Relaxed structures: Au(001) on Ta-ended Ta2N(10−11) (ε-Fe2N structure)

The metal film is strained to fit the substrate, and the learned potential PET-MAD placed it. DFT then relaxed the substrate's upper half and the film's two nearest planes, with the rest of the film rigid.

The substrate's slab alone (36 N and 72 Ta atoms), relaxed in r2SCAN+rVV10:
108
Lattice="9.1474 -4.9132 0 10.5718 9.8264 0 0 0 28.3905" pbc="T T F"
N 2.681 1.328 5.5
N 9.897 1.328 5.5
N 7.967 6.242 5.5
N 15.183 6.242 5.5
Ta 4.726 1.009 5.64
Ta 11.942 1.009 5.64
Ta 10.012 5.923 5.64
Ta 17.228 5.922 5.64
Ta 9.775 -3.684 5.957
N 6.356 -0.297 6.042
N 13.572 -0.297 6.042
Ta 7.845 1.229 5.957
Ta 15.062 1.229 5.957
N 11.641 4.616 6.042
N 18.858 4.616 6.042
Ta 13.131 6.143 5.957
Ta 4.801 -1.769 6.505
Ta 12.018 -1.769 6.505
Ta 10.087 3.144 6.505
Ta 17.303 3.144 6.505
N 9.882 -1.759 6.614
N 7.951 3.155 6.614
N 15.168 3.155 6.614
N 13.237 8.068 6.614
Ta 7.747 -1.654 6.89
Ta 5.817 3.26 6.89
Ta 13.033 3.26 6.89
Ta 11.103 8.173 6.89
Ta 2.764 0.173 7.452
Ta 9.98 0.173 7.452
Ta 8.05 5.086 7.452
Ta 15.266 5.086 7.452
Ta 5.882 0.456 8.083
Ta 13.099 0.456 8.083
Ta 11.168 5.369 8.083
Ta 18.385 5.369 8.083
Ta 10.093 -2.638 8.646
Ta 8.162 2.275 8.646
Ta 15.379 2.275 8.646
Ta 13.448 7.189 8.646
N 7.955 -2.501 8.883
N 6.024 2.412 8.883
N 13.241 2.412 8.883
N 11.31 7.325 8.883
Ta 5.829 -2.422 9.107
Ta 3.898 2.492 9.107
Ta 11.115 2.492 9.107
Ta 9.184 7.405 9.107
N 2.437 0.958 9.438
N 9.654 0.958 9.438
N 7.723 5.871 9.438
N 14.94 5.871 9.438
Ta 8.183 -0.565 9.728
Ta 6.252 4.348 9.728
Ta 13.469 4.348 9.728
Ta 11.538 9.261 9.728
N 6.045 -0.46 9.996
N 13.262 -0.46 9.996
N 11.331 4.453 9.996
N 18.548 4.453 9.996
Ta 3.897 -0.357 10.254
Ta 11.111 -0.357 10.254
Ta 9.178 4.553 10.257
Ta 16.397 4.554 10.256
Ta 8.179 -3.397 10.877
Ta 6.246 1.525 10.889
Ta 13.465 1.523 10.892
Ta 11.535 6.428 10.882
Ta 1.991 1.74 11.348
Ta 9.202 1.739 11.348
Ta 7.279 6.656 11.35
Ta 14.498 6.657 11.349
Ta 6.257 -1.32 11.915
Ta 4.32 3.594 11.917
Ta 11.536 3.582 11.918
Ta 9.614 8.495 11.917
N 4.113 -1.205 12.213
N 11.324 -1.211 12.204
N 9.387 3.697 12.205
N 16.611 3.703 12.213
Ta 9.183 -1.105 12.567
Ta 7.247 3.815 12.6
Ta 14.468 3.826 12.593
Ta 12.542 8.729 12.567
N 7.728 -2.661 12.851
N 5.791 2.259 12.906
N 13.011 2.263 12.908
N 11.086 7.169 12.86
Ta 4.29 0.796 13.044
Ta 16.806 5.699 13.049
Ta 11.525 0.777 13.066
Ta 9.608 5.681 13.072
N 2.199 0.837 13.415
N 9.419 0.828 13.404
N 7.508 5.765 13.41
N 14.723 5.774 13.421
Ta 9.282 -3.97 13.541
Ta 7.35 0.933 13.538
Ta 14.594 0.991 13.545
Ta 12.665 5.908 13.549
Ta 11.569 -2.136 14.041
Ta 9.642 2.759 14.035
Ta 16.916 2.783 14.046
Ta 4.416 -2.114 14.051
Ta 5.004 3.347 14.533
Ta 12.224 3.348 14.538
Ta 7.05 -1.673 14.555
Ta 10.387 8.158 14.558

The substrate's slab alone (36 N and 72 Ta atoms), relaxed in r2SCAN+rVV10:
108
Lattice="9.1474 -4.9132 0 10.5718 9.8264 0 0 0 28.3905" pbc="T T F"
N 2.681 1.328 5.5
N 9.897 1.328 5.5
N 7.967 6.242 5.5
N 15.183 6.242 5.5
Ta 4.726 1.009 5.64
Ta 11.942 1.009 5.64
Ta 10.012 5.923 5.64
Ta 17.228 5.922 5.64
Ta 9.775 -3.684 5.957
N 6.356 -0.297 6.042
N 13.572 -0.297 6.042
Ta 7.845 1.229 5.957
Ta 15.062 1.229 5.957
N 11.641 4.616 6.042
N 18.858 4.616 6.042
Ta 13.131 6.143 5.957
Ta 4.801 -1.769 6.505
Ta 12.018 -1.769 6.505
Ta 10.087 3.144 6.505
Ta 17.303 3.144 6.505
N 9.882 -1.759 6.614
N 7.951 3.155 6.614
N 15.168 3.155 6.614
N 13.237 8.068 6.614
Ta 7.747 -1.654 6.89
Ta 5.817 3.26 6.89
Ta 13.033 3.26 6.89
Ta 11.103 8.173 6.89
Ta 2.764 0.173 7.452
Ta 9.98 0.173 7.452
Ta 8.05 5.086 7.452
Ta 15.266 5.086 7.452
Ta 5.882 0.456 8.083
Ta 13.099 0.456 8.083
Ta 11.168 5.369 8.083
Ta 18.385 5.369 8.083
Ta 10.093 -2.638 8.646
Ta 8.162 2.275 8.646
Ta 15.379 2.275 8.646
Ta 13.448 7.189 8.646
N 7.955 -2.501 8.883
N 6.024 2.412 8.883
N 13.241 2.412 8.883
N 11.31 7.325 8.883
Ta 5.829 -2.422 9.107
Ta 3.898 2.492 9.107
Ta 11.115 2.492 9.107
Ta 9.184 7.405 9.107
N 2.437 0.958 9.438
N 9.654 0.958 9.438
N 7.723 5.871 9.438
N 14.94 5.871 9.438
Ta 8.183 -0.565 9.728
Ta 6.252 4.348 9.728
Ta 13.469 4.348 9.728
Ta 11.538 9.261 9.728
N 6.045 -0.46 9.996
N 13.262 -0.46 9.996
N 11.331 4.453 9.996
N 18.548 4.453 9.996
Ta 3.891 -0.361 10.254
Ta 11.108 -0.361 10.254
Ta 9.177 4.552 10.254
Ta 16.394 4.552 10.254
Ta 8.177 -3.394 10.885
Ta 6.246 1.519 10.885
Ta 13.463 1.519 10.885
Ta 11.532 6.433 10.885
Ta 1.992 1.74 11.349
Ta 9.208 1.74 11.349
Ta 7.278 6.653 11.349
Ta 14.494 6.653 11.349
Ta 6.255 -1.324 11.917
Ta 4.324 3.589 11.917
Ta 11.541 3.589 11.917
Ta 9.61 8.503 11.917
N 4.11 -1.211 12.209
N 11.326 -1.211 12.209
N 9.396 3.702 12.209
N 16.612 3.702 12.209
Ta 9.185 -1.097 12.582
Ta 7.254 3.816 12.582
Ta 14.471 3.816 12.582
Ta 12.54 8.729 12.582
N 7.729 -2.656 12.877
N 5.799 2.257 12.877
N 13.015 2.257 12.877
N 11.085 7.17 12.877
Ta 4.307 0.782 13.056
Ta 11.524 0.782 13.056
Ta 9.593 5.695 13.056
Ta 16.81 5.695 13.056
N 2.213 0.845 13.413
N 9.43 0.845 13.413
N 7.499 5.758 13.413
N 14.715 5.758 13.413
Ta 9.297 -3.95 13.545
Ta 7.367 0.963 13.545
Ta 14.583 0.963 13.545
Ta 12.652 5.877 13.545
Ta 4.388 -2.132 14.043
Ta 11.604 -2.132 14.043
Ta 9.674 2.781 14.043
Ta 16.89 2.781 14.043
Ta 7.001 -1.622 14.544
Ta 5.07 3.292 14.544
Ta 12.287 3.292 14.544
Ta 10.356 8.205 14.544

The strained film alone (68 Au atoms), relaxed in r2SCAN+rVV10:
68
Lattice="9.1474 -4.9132 0 10.5718 9.8264 0 0 0 28.3905" pbc="T T F"
Au 7.795 -3.273 16.746
Au 10.653 -2.984 16.746
Au 1.792 -0.961 16.746
Au 4.65 -0.672 16.746
Au 7.508 -0.383 16.746
Au 10.366 -0.094 16.746
Au 13.224 0.195 16.746
Au 4.363 2.218 16.746
Au 7.221 2.507 16.746
Au 10.079 2.796 16.746
Au 12.937 3.085 16.746
Au 15.795 3.374 16.746
Au 6.934 5.398 16.746
Au 9.792 5.687 16.746
Au 12.65 5.976 16.746
Au 15.508 6.264 16.746
Au 9.506 8.577 16.746
Au 9.369 -4.571 18.782
Au 6.225 -1.969 18.782
Au 9.083 -1.68 18.782
Au 11.941 -1.391 18.782
Au 3.08 0.632 18.782
Au 5.938 0.921 18.782
Au 8.796 1.21 18.782
Au 11.654 1.499 18.782
Au 14.512 1.788 18.782
Au 5.651 3.811 18.782
Au 8.509 4.1 18.782
Au 11.367 4.389 18.782
Au 14.225 4.678 18.782
Au 17.083 4.967 18.782
Au 8.222 6.99 18.782
Au 11.08 7.279 18.782
Au 13.938 7.568 18.782
Au 7.803 -3.263 20.844
Au 10.661 -2.974 20.844
Au 1.8 -0.951 20.844
Au 4.658 -0.662 20.844
Au 7.516 -0.373 20.844
Au 10.374 -0.084 20.844
Au 13.232 0.205 20.844
Au 4.371 2.228 20.844
Au 7.229 2.517 20.844
Au 10.087 2.806 20.844
Au 12.945 3.095 20.844
Au 15.803 3.384 20.844
Au 6.943 5.407 20.844
Au 9.801 5.696 20.844
Au 12.659 5.985 20.844
Au 15.516 6.274 20.844
Au 9.514 8.586 20.844
Au 9.375 -4.564 22.894
Au 6.23 -1.963 22.894
Au 9.088 -1.674 22.894
Au 11.946 -1.385 22.894
Au 3.086 0.638 22.894
Au 5.944 0.927 22.894
Au 8.802 1.216 22.894
Au 11.66 1.505 22.894
Au 14.518 1.794 22.894
Au 5.657 3.817 22.894
Au 8.515 4.106 22.894
Au 11.373 4.395 22.894
Au 14.231 4.684 22.894
Au 17.089 4.973 22.894
Au 8.228 6.996 22.894
Au 11.086 7.285 22.894
Au 13.944 7.574 22.894
